Relaxed surfaces of GaTi4B6 (Cmmm)

Miller indices refer to the conventional cell with roughly a = 3.0 Å, b = 21.9 Å, c = 3.2 Å. A slab's termination, or an adsorbate's site, needn't be the most stable one. Unless it was free, the lattice is the bulk crystal's, which may come from another functional.

A (010) slab (6 B, 1 Ga and 4 Ti atoms), relaxed in r2SCAN with the first 4 atoms held:
11
Lattice="3.0265 0 0 0 3.2662 0 0 0 23.9417" pbc="T T F"
B 0 0 10.76
B 1.513 0 11.627
Ti 0 1.633 12.505
B 1.513 0 13.385
Ti 0 1.633 7.39
B 1.513 0 8.1
B 0 0 8.998
Ti 1.513 1.633 9.878
B 0 0 14.249
Ti 1.513 1.633 15.066
Ga 0 0 16.559

A (010) slab (24 B, 4 Ga and 16 Ti atoms), relaxed in r2SCAN:
44
Lattice="3.0265 0 0 0 13.0647 0 0 0 25.4967" pbc="T T F"
Ga 0 3.269 7.39
Ga 0 13.062 7.39
Ti 1.513 1.633 8.922
Ti 1.513 4.902 8.859
Ti 1.513 11.429 8.859
Ti 1.513 8.165 8.964
B 0 0 9.7
B 0 3.266 9.7
B 0 6.559 9.662
B 0 9.772 9.662
B 1.513 6.532 10.549
B 1.513 9.799 10.549
B 1.513 3.275 10.561
B 1.513 13.056 10.561
Ti 0 1.633 11.447
Ti 0 4.902 11.42
Ti 0 8.165 11.446
Ti 0 11.429 11.42
B 1.513 3.278 12.318
B 1.513 6.528 12.313
B 1.513 9.803 12.313
B 1.513 13.053 12.318
B 0 3.271 13.184
B 0 6.52 13.178
B 0 9.811 13.178
B 0 13.06 13.184
Ti 1.513 1.633 14.05
Ti 1.513 4.897 14.076
Ti 1.513 8.165 14.05
Ti 1.513 11.434 14.076
B 0 0 14.947
B 0 3.267 14.947
B 0 6.523 14.935
B 0 9.807 14.935
B 1.513 0.027 15.835
B 1.513 3.239 15.835
B 1.513 6.533 15.796
B 1.513 9.798 15.796
Ti 0 1.633 16.532
Ti 0 4.896 16.638
Ti 0 8.165 16.575
Ti 0 11.434 16.638
Ga 1.513 6.529 18.107
Ga 1.513 9.802 18.107
